Relaxed structures: CuZn(110) on ThO2(111) (fluorite structure)

The metal film is strained to fit the substrate, and the learned potential PET-MAD placed it. DFT then relaxed the substrate's upper half and the film's two nearest planes, with the rest of the film rigid.

The strained film alone (32 Cu and 32 Zn atoms), relaxed in r2SCAN+rVV10:
64
Lattice="5.9258 3.4213 0 -3.9505 13.685 0 0 0 27.69" pbc="T T F"
Zn 0.442 2.137 15.828
Zn 3.651 5.98 15.824
Zn 0.929 6.409 15.831
Zn -1.785 6.832 15.829
Zn 1.43 10.683 15.828
Zn -1.288 11.115 15.83
Zn 1.921 14.963 15.837
Zn -0.793 15.392 15.829
Cu 4.765 3.631 15.98
Cu 2.046 4.06 15.977
Cu -0.665 4.478 15.956
Cu 2.537 8.332 15.953
Cu -0.176 8.76 15.975
Cu 3.034 12.612 15.978
Cu 0.318 13.04 15.979
Cu -2.399 13.468 15.979
Cu 1.722 1.507 18.015
Zn 3.331 3.447 18.031
Zn 0.615 3.875 18.032
Cu 4.933 5.359 18.016
Cu 2.218 5.786 18.015
Cu -0.5 6.214 18.018
Zn 3.824 7.725 18.008
Zn 1.109 8.15 18.032
Zn -1.607 8.579 18.031
Cu 2.713 10.063 18.022
Cu -0.003 10.486 18.016
Cu -2.72 10.914 18.018
Zn 1.602 12.427 18.031
Zn -1.114 12.854 18.032
Zn -3.83 13.283 18.034
Cu 0.488 14.764 18.017
Zn 0.453 2.227 20.125
Cu 4.774 3.724 20.125
Cu 2.058 4.152 20.125
Cu -0.658 4.579 20.125
Zn 3.663 6.076 20.125
Zn 0.947 6.504 20.125
Zn -1.769 6.931 20.125
Cu 2.552 8.428 20.125
Cu -0.164 8.856 20.125
Zn 1.441 10.78 20.125
Zn -1.275 11.208 20.125
Cu 3.046 12.705 20.125
Cu 0.33 13.132 20.125
Cu -2.386 13.56 20.125
Zn 1.935 15.057 20.125
Zn -0.781 15.485 20.125
Cu 1.811 2.013 22.18
Zn 3.416 3.938 22.18
Zn 0.7 4.365 22.18
Cu 5.021 5.862 22.18
Cu 2.305 6.29 22.18
Cu -0.411 6.718 22.18
Zn 3.91 8.214 22.18
Zn 1.194 8.642 22.18
Zn -1.522 9.07 22.18
Cu 2.799 10.566 22.18
Cu 0.083 10.994 22.18
Cu -2.633 11.422 22.18
Zn 1.688 12.919 22.18
Zn -1.028 13.346 22.18
Zn -3.744 13.774 22.18
Cu 0.577 15.271 22.18

The substrate's slab alone (42 O and 21 Th atoms), relaxed in r2SCAN+rVV10:
63
Lattice="5.9258 3.4213 0 -3.9505 13.685 0 0 0 27.69" pbc="T T F"
O -0.001 2.281 5.5
O 3.949 2.281 5.5
O 1.974 5.703 5.5
O -0.001 9.124 5.5
O 3.949 9.124 5.5
O -1.977 12.545 5.5
O 1.974 12.545 5.5
Th 1.973 1.142 6.263
Th -0.002 4.563 6.263
Th 3.948 4.563 6.263
Th -1.977 7.984 6.263
Th 1.973 7.984 6.263
Th -0.002 11.405 6.263
Th 1.973 14.827 6.263
O 1.974 3.421 7.082
O 5.925 3.421 7.082
O -0.001 6.842 7.082
O 3.949 6.842 7.082
O -1.977 10.264 7.082
O 1.974 10.264 7.082
O -0.001 13.685 7.082
O 1.975 1.14 8.637
O 0 4.561 8.637
O 3.95 4.561 8.637
O -1.975 7.982 8.637
O 1.975 7.982 8.637
O 0 11.404 8.637
O 1.975 14.825 8.637
Th 0 0 9.46
Th 1.975 3.421 9.46
Th 0 6.843 9.46
Th 3.95 6.843 9.46
Th -1.975 10.264 9.46
Th 1.975 10.264 9.46
Th 0 13.685 9.46
O 0 2.28 10.284
O 3.951 2.281 10.284
O 1.976 5.702 10.284
O 0 9.123 10.284
O 3.951 9.123 10.284
O -1.975 12.544 10.284
O 1.976 12.544 10.284
O 0.001 0.001 11.839
O 1.976 3.422 11.839
O 0.001 6.843 11.839
O 3.951 6.843 11.839
O -1.974 10.264 11.839
O 1.976 10.264 11.839
O 0.001 13.686 11.839
Th 0 2.282 12.657
Th 3.951 2.282 12.657
Th 1.975 5.703 12.657
Th 0 9.124 12.657
Th 3.951 9.124 12.657
Th -1.975 12.545 12.657
Th 1.976 12.545 12.657
O 1.976 1.141 13.42
O 0.001 4.563 13.42
O 3.952 4.563 13.42
O -1.974 7.984 13.42
O 1.976 7.984 13.42
O 0.001 11.405 13.42
O 1.976 14.826 13.42

The strained film alone (32 Cu and 32 Zn atoms), relaxed in r2SCAN+rVV10:
64
Lattice="5.9258 3.4213 0 -3.9505 13.685 0 0 0 27.69" pbc="T T F"
Zn 0.627 1.898 15.493
Zn 3.836 5.747 15.493
Zn 1.12 6.174 15.493
Zn -1.596 6.602 15.493
Zn 1.614 10.451 15.493
Zn -1.102 10.879 15.493
Zn 2.108 14.727 15.493
Zn -0.608 15.155 15.493
Cu 4.947 3.393 15.608
Cu 2.231 3.821 15.608
Cu -0.485 4.249 15.608
Cu 2.725 8.098 15.608
Cu 0.009 8.525 15.608
Cu 3.219 12.374 15.608
Cu 0.503 12.802 15.608
Cu -2.213 13.229 15.608
Cu 1.985 1.68 17.694
Zn 3.589 3.606 17.703
Zn 0.873 4.034 17.703
Cu 5.195 5.529 17.694
Cu 2.479 5.957 17.694
Cu -0.237 6.384 17.694
Zn 4.082 7.883 17.703
Zn 1.366 8.31 17.703
Zn -1.35 8.738 17.703
Cu 2.972 10.233 17.694
Cu 0.256 10.661 17.694
Cu -2.46 11.088 17.694
Zn 1.86 12.587 17.703
Zn -0.856 13.015 17.703
Zn -3.572 13.442 17.703
Cu 0.75 14.937 17.694
Zn 0.627 1.896 19.824
Cu 4.948 3.393 19.824
Cu 2.232 3.821 19.824
Cu -0.484 4.248 19.824
Zn 3.837 5.745 19.824
Zn 1.121 6.173 19.824
Zn -1.595 6.6 19.824
Cu 2.726 8.097 19.824
Cu 0.01 8.525 19.824
Zn 1.615 10.449 19.824
Zn -1.101 10.877 19.824
Cu 3.22 12.374 19.824
Cu 0.504 12.801 19.824
Cu -2.212 13.229 19.824
Zn 2.109 14.726 19.824
Zn -0.607 15.154 19.824
Cu 1.985 1.682 21.879
Zn 3.59 3.607 21.879
Zn 0.874 4.035 21.879
Cu 5.195 5.531 21.879
Cu 2.479 5.959 21.879
Cu -0.237 6.387 21.879
Zn 4.084 7.883 21.879
Zn 1.368 8.311 21.879
Zn -1.348 8.739 21.879
Cu 2.973 10.236 21.879
Cu 0.257 10.663 21.879
Cu -2.459 11.091 21.879
Zn 1.862 12.588 21.879
Zn -0.854 13.015 21.879
Zn -3.57 13.443 21.879
Cu 0.751 14.94 21.879
